Relaxed crystal structures

Ca2MgTe3 (P63/mcm), relaxed in r2SCAN+rVV10:
{"group": "P6_3/mcm", "cell": {"a": 7.525, "c": 7.378}, "sites": [["Mg", "2b", 0, 0, 0], ["Ca", "4d", "1/3", "2/3", 0], ["Te", "6g", 0.3166, 0, 0.25]]}

LiMgGaTe3 (I-42d), relaxed in r2SCAN+rVV10:
{"group": "I-42d", "cell": {"a": 6.368, "c": 36.423}, "sites": [["Mg", "4a", 0, 0, 0], ["Mg", "4b", 0, 0, 0.5], ["Li", "8c", 0, 0, 0.3333], ["Ga", "8c", 0, 0, 0.1641], ["Te", "8d", 0.2419, 0.25, 0.125], ["Te", "16e", 0.241, 0.7371, 0.0445]]}

BaCaMgTe3 (Cmcm), relaxed in r2SCAN+rVV10:
{"group": "Cmcm", "cell": {"a": 4.605, "b": 15.193, "c": 11.703}, "sites": [["Ba", "4c", 0, 0.7531, 0.25], ["Ca", "4a", 0, 0, 0], ["Mg", "4c", 0, 0.4707, 0.25], ["Te", "8f", 0, 0.3613, 0.0629], ["Te", "4c", 0, 0.0779, 0.25]]}

BaCaMgTe3 (C2/m), relaxed in r2SCAN+rVV10:
{"group": "C2/m", "cell": {"a": 15.234, "b": 4.599, "c": 11.788, "beta": 93.21}, "sites": [["Ba", "4i", 0.7547, 0, 0.2329], ["Ca", "2a", 0, 0, 0], ["Ca", "2c", 0, 0, 0.5], ["Mg", "4i", 0.4731, 0, 0.2491], ["Te", "4i", 0.3631, 0, 0.0549], ["Te", "4i", 0.3625, 0, 0.4249], ["Te", "4i", 0.0798, 0, 0.2551]]}

MgZn2Te3 (I-4m2), relaxed in r2SCAN+rVV10:
{"group": "I-4m2", "cell": {"a": 4.368, "c": 18.75}, "sites": [["Mg", "2a", 0, 0, 0], ["Zn", "4e", 0, 0, 0.3297], ["Te", "4f", 0, 0.5, 0.0904], ["Te", "2d", 0, 0.5, 0.75]]}

Mg3HgBe4Te8 (P-4), relaxed in r2SCAN+rVV10:
{"group": "P-4", "cell": {"a": 6.129, "c": 11.705}, "sites": [["Hg", "1a", 0, 0, 0], ["Mg", "1d", 0.5, 0.5, 0.5], ["Mg", "2g", 0, 0.5, 0.2502], ["Be", "1b", 0, 0, 0.5], ["Be", "1c", 0.5, 0.5, 0], ["Be", "2g", 0, 0.5, 0.7492], ["Te", "4h", 0.2984, 0.2537, 0.1272], ["Te", "4h", 0.7945, 0.7505, 0.6249]]}
